Relaxed point defects in NdRb5O4 (Pbca)

Each is one defect in a periodic cell, named by the atoms that it adds and removes. Nearby atoms may have rearranged, and its site needn't be the most stable one. Unless it was free, the lattice is the bulk crystal's, which may come from another functional.

One O vacancy (Nd8O31Rb40, charge +2), relaxed in r2SCAN:
79
Lattice="0 -12.4591 0 -12.6886 0 0 0 0 -12.9943" pbc="T T T"
O -9.517 -6.233 -12.647
O -6.772 -3.451 -12.234
O -12.252 -9.774 -12.142
Rb -1.57 -4.63 -11.861
Rb -4.894 -10.704 -11.78
Rb -7.675 -8.399 -11.517
Rb -4.339 -1.764 -11.483
Rb -1.976 -8.06 -11.436
Nd -10.736 -11.075 -11.341
Nd -8.314 -4.86 -11.299
Rb -1.584 -11.526 -11.147
Rb -4.821 -5.239 -11.113
Rb -11.815 -2.601 -11.105
Rb -11.198 -7.478 -10.763
Rb -7.776 -1.429 -10.652
O -11.759 -12.456 -10.05
O -9.699 -9.824 -9.944
O -7.195 -6.223 -9.912
O -9.471 -3.52 -9.9
O -3.041 -3.515 -9.657
O -3.245 -9.825 -9.603
O -0.791 -6.208 -9.627
O -5.587 -0.034 -9.605
Rb -4.829 -7.541 -8.707
Rb -1.529 -1.26 -8.667
Rb -7.936 -11.466 -8.317
Rb -11.103 -5.28 -8.274
Nd -4.447 -11.116 -8.211
Nd -1.899 -4.834 -8.231
Rb -1.363 -8.414 -7.964
Rb -8.323 -8.003 -8.028
Rb -10.712 -1.765 -7.969
Rb -4.956 -2.236 -7.947
Rb -11.32 -10.728 -7.708
Rb -7.767 -4.494 -7.713
O -5.981 -9.715 -7.283
O -0.348 -3.433 -7.303
O -3.14 -6.182 -6.868
O -3.207 -12.456 -6.838
O -9.511 -12.408 -6.187
O -9.521 -6.247 -6.141
O -12.275 -8.956 -5.749
O -6.77 -2.679 -5.749
Rb -4.906 -7.946 -5.291
Rb -1.422 -1.74 -5.246
Rb -7.69 -10.173 -5.069
Rb -1.931 -10.691 -4.971
Rb -4.374 -4.425 -4.965
Rb -11.336 -4.001 -5.022
Nd -10.751 -7.586 -4.765
Nd -8.304 -1.296 -4.817
Rb -1.578 -7.204 -4.681
Rb -4.782 -0.95 -4.682
Rb -11.16 -11.121 -4.275
Rb -7.843 -4.9 -4.329
O -7.201 -12.393 -3.39
O -11.886 -6.206 -3.401
O -9.456 -2.618 -3.381
O -9.594 -8.884 -3.312
O -3.251 -8.933 -3.121
O -5.512 -6.199 -3.084
O -3.094 -2.638 -3.063
O -0.713 -0.013 -3.033
Rb -4.782 -11.184 -2.232
Rb -1.489 -4.929 -2.237
Rb -11.116 -1.045 -1.855
Rb -7.926 -7.081 -1.835
Nd -4.453 -7.642 -1.729
Nd -1.896 -1.351 -1.665
Rb -8.211 -10.534 -1.649
Rb -1.341 -10.212 -1.487
Rb -10.733 -4.445 -1.507
Rb -7.408 -2.037 -1.547
Rb -4.807 -4.127 -1.381
Rb -11.304 -7.906 -1.213
O -6.043 -9.012 -0.799
O -0.328 -2.72 -0.7
O -3.107 -12.419 -0.333
O -3.233 -6.32 -0.337

One O vacancy (Nd8O31Rb40, charge +1, atomic moments summing to 0.3 μB), relaxed in r2SCAN:
79
Lattice="0 -12.4591 0 -12.6886 0 0 0 0 -12.9943" pbc="T T T"
O -9.507 -6.238 -12.664
O -6.74 -3.502 -12.243
O -12.335 -9.712 -12.125
Rb -4.952 -10.731 -11.779
Rb -1.514 -4.59 -11.823
Rb -7.719 -8.449 -11.53
Rb -4.356 -1.79 -11.477
Rb -1.989 -8.044 -11.44
Nd -8.293 -4.885 -11.302
Rb -11.653 -2.46 -11.26
Nd -10.827 -11.018 -11.225
Rb -1.638 -11.521 -11.144
Rb -4.797 -5.275 -11.14
Rb -11.211 -7.442 -10.771
Rb -7.771 -1.435 -10.679
O -11.867 -12.447 -9.946
O -7.178 -6.253 -9.923
O -9.461 -3.565 -9.892
O -9.742 -9.747 -9.839
O -3.267 -9.811 -9.602
O -0.803 -6.219 -9.597
O -3.068 -3.544 -9.639
O -5.562 -0.044 -9.582
Rb -4.838 -7.547 -8.71
Rb -1.536 -1.283 -8.674
Rb -7.952 -11.47 -8.356
Rb -11.115 -5.266 -8.278
Nd -4.444 -11.112 -8.202
Nd -1.915 -4.848 -8.213
Rb -1.352 -8.441 -7.973
Rb -8.329 -7.997 -8.02
Rb -4.96 -2.242 -7.955
Rb -10.724 -1.775 -7.986
Rb -7.762 -4.508 -7.727
Rb -11.324 -10.74 -7.643
O -5.988 -9.717 -7.284
O -0.37 -3.454 -7.268
O -3.148 -6.206 -6.855
O -3.192 -12.441 -6.831
O -9.5 -12.431 -6.175
O -9.534 -6.216 -6.144
O -6.744 -2.716 -5.775
O -12.293 -8.957 -5.717
Rb -4.908 -7.964 -5.287
Rb -1.416 -1.726 -5.255
Rb -7.698 -10.205 -5.093
Rb -1.922 -10.678 -4.961
Rb -4.375 -4.433 -4.973
Rb -11.335 -3.991 -5.006
Nd -10.758 -7.566 -4.773
Nd -8.267 -1.33 -4.826
Rb -1.577 -7.194 -4.672
Rb -4.759 -0.966 -4.689
Rb -7.835 -4.907 -4.318
Rb -11.141 -11.118 -4.234
O -7.128 -12.424 -3.45
O -9.566 -8.856 -3.366
O -11.886 -6.203 -3.388
O -9.412 -2.644 -3.386
O -3.229 -8.923 -3.118
O -5.503 -6.208 -3.1
O -3.085 -2.65 -3.094
O -0.742 -0.006 -3.049
Rb -4.767 -11.172 -2.235
Rb -1.494 -4.928 -2.23
Rb -11.116 -1.063 -1.877
Rb -7.901 -7.106 -1.833
Rb -8.15 -10.548 -1.686
Nd -4.414 -7.612 -1.726
Nd -1.905 -1.363 -1.683
Rb -1.334 -10.228 -1.462
Rb -10.721 -4.452 -1.509
Rb -4.882 -4.073 -1.431
Rb -7.552 -1.863 -1.385
Rb -11.266 -7.955 -1.215
O -5.975 -8.973 -0.781
O -0.359 -2.747 -0.725
O -3.133 -12.455 -0.338
O -3.205 -6.266 -0.345

One O vacancy (Nd16O63Rb80), relaxed in r2SCAN:
159
Lattice="12.6886 12.4591 0 12.6886 -12.4591 0 0 12.4591 -12.9943" pbc="T T T"
O 15.863 6.267 -12.664
O 15.832 12.466 -12.642
O 15.874 18.656 -12.648
O 5.965 8.923 -12.242
O 18.634 8.97 -12.241
O 13.055 15.19 -12.24
O 12.977 2.808 -12.097
Rb 11.26 7.959 -11.777
Rb 7.707 14.164 -11.788
Rb 20.413 14.17 -11.784
Rb 11.22 20.355 -11.807
Rb 17.631 3.991 -11.532
Rb 14.026 10.219 -11.511
Rb 8.32 10.673 -11.487
Rb 20.968 10.652 -11.485
Rb 17.667 16.429 -11.509
Rb 10.702 16.871 -11.482
Rb 10.676 4.457 -11.434
Rb 1.153 10.105 -11.368
Nd 4.401 7.556 -11.29
Nd 17.096 7.593 -11.282
Nd 14.589 13.81 -11.281
Rb 11.033 0.949 -11.15
Nd 14.495 1.504 -11.175
Rb 7.913 7.176 -11.153
Rb 20.586 7.171 -11.184
Rb 11.086 13.416 -11.177
Rb 14.153 5.056 -10.778
Rb 17.5 11.138 -10.774
Rb 14.183 17.366 -10.774
Rb 4.937 11.002 -10.658
O 13.465 0.03 -9.901
O 5.522 6.189 -9.909
O 18.209 6.198 -9.918
O 3.226 8.862 -9.871
O 15.921 8.881 -9.861
O 13.472 12.431 -9.908
O 15.75 15.114 -9.864
O 15.575 2.773 -9.766
O 9.395 2.665 -9.618
O 11.859 6.234 -9.569
O 9.592 8.908 -9.631
O 22.287 8.885 -9.644
O 7.145 12.408 -9.555
O 19.825 12.425 -9.592
O 9.409 15.114 -9.625
O 11.868 18.651 -9.593
Rb 11.145 -1.315 -8.709
Rb 7.833 4.917 -8.703
Rb 20.527 4.913 -8.727
Rb 11.157 11.168 -8.713
Rb 17.409 0.998 -8.363
Rb 1.56 7.165 -8.316
Rb 14.24 7.204 -8.275
Rb 17.437 13.411 -8.345
Nd 8.244 1.351 -8.208
Nd 10.742 7.607 -8.2
Nd 23.449 7.583 -8.224
Nd 8.247 13.816 -8.203
Rb 14.656 -1.783 -8.004
Rb 11.338 4.001 -7.985
Rb 4.361 4.432 -8.02
Rb 17.045 4.464 -8.003
Rb 20.381 10.209 -7.996
Rb 14.62 10.666 -8.016
Rb 11.319 16.44 -7.981
Rb 7.718 10.216 -7.947
Rb 4.928 7.937 -7.712
Rb 17.605 7.946 -7.721
Rb 14.08 14.175 -7.707
Rb 14.034 1.707 -7.62
O 12.301 -3.483 -7.275
O 6.707 2.738 -7.266
O 19.384 2.743 -7.267
O 12.281 8.985 -7.237
O 9.499 0.007 -6.854
O 22.215 6.24 -6.854
O 9.507 6.25 -6.843
O 9.488 12.48 -6.831
O 15.877 0.018 -6.157
O 3.147 6.253 -6.161
O 15.868 12.463 -6.166
O 15.828 6.239 -6.135
O 18.654 9.723 -5.77
O 13.051 3.512 -5.704
O 5.943 9.737 -5.741
O 13.067 15.971 -5.74
Rb 11.279 -1.705 -5.285
Rb 7.737 4.528 -5.282
Rb 20.448 4.509 -5.288
Rb 11.257 10.764 -5.281
Rb 4.963 2.243 -5.093
Rb 14.026 -3.975 -5.015
Rb 10.726 1.815 -4.979
Rb 17.667 2.252 -5.023
Rb 8.286 8.05 -4.975
Rb 20.986 8.034 -4.983
Rb 14.033 8.477 -5.003
Rb 10.739 14.268 -4.97
Nd 17.102 -1.333 -4.788
Nd 1.914 4.91 -4.796
Nd 14.599 4.891 -4.766
Nd 17.117 11.106 -4.825
Rb 7.933 -0.959 -4.696
Rb 11.098 5.3 -4.678
Rb 23.79 5.287 -4.672
Rb 7.906 11.522 -4.675
Rb 17.532 7.538 -4.295
Rb 4.811 7.566 -4.284
Rb 14.21 13.804 -4.259
Rb 14.21 1.328 -4.244
O 5.57 0.032 -3.477
O 13.482 -6.188 -3.401
O 15.929 -2.635 -3.377
O 18.218 0.043 -3.408
O 3.113 3.622 -3.408
O 15.771 3.582 -3.36
O 13.482 6.271 -3.394
O 15.976 9.788 -3.395
O 9.612 -2.657 -3.135
O 11.886 0.041 -3.093
O 9.431 3.592 -3.141
O 22.127 3.568 -3.122
O 7.135 6.293 -3.097
O 19.849 6.256 -3.089
O 9.591 9.824 -3.124
O 11.878 12.489 -3.077
Rb 11.18 -4.915 -2.212
Rb 7.896 1.323 -2.231
Rb 20.54 1.322 -2.225
Rb 11.162 7.558 -2.234
Rb 14.226 11.391 -1.94
Rb 14.257 -0.943 -1.811
Rb 4.762 5.343 -1.821
Rb 17.46 5.28 -1.826
Nd 10.768 -1.341 -1.72
Rb 4.53 1.907 -1.69
Nd 8.264 4.906 -1.733
Nd 20.958 4.871 -1.711
Nd 10.753 11.113 -1.701
Rb 14.631 -4.41 -1.526
Rb 7.769 -4.031 -1.457
Rb 17.071 1.809 -1.515
Rb 24.023 2.243 -1.454
Rb 11.332 2.256 -1.489
Rb 14.664 8.002 -1.499
Rb 7.686 8.494 -1.484
Rb 5.093 -1.815 -1.335
Rb 14.12 -7.964 -1.211
Rb 17.603 -1.706 -1.217
Rb 14.093 4.505 -1.211
O 12.294 -2.723 -0.752
O 6.736 3.541 -0.766
O 19.414 3.498 -0.755
O 12.291 9.716 -0.75
O 9.537 0.004 -0.359
O 9.49 6.24 -0.357
O 9.493 -6.233 -0.344
O 22.202 0 -0.346
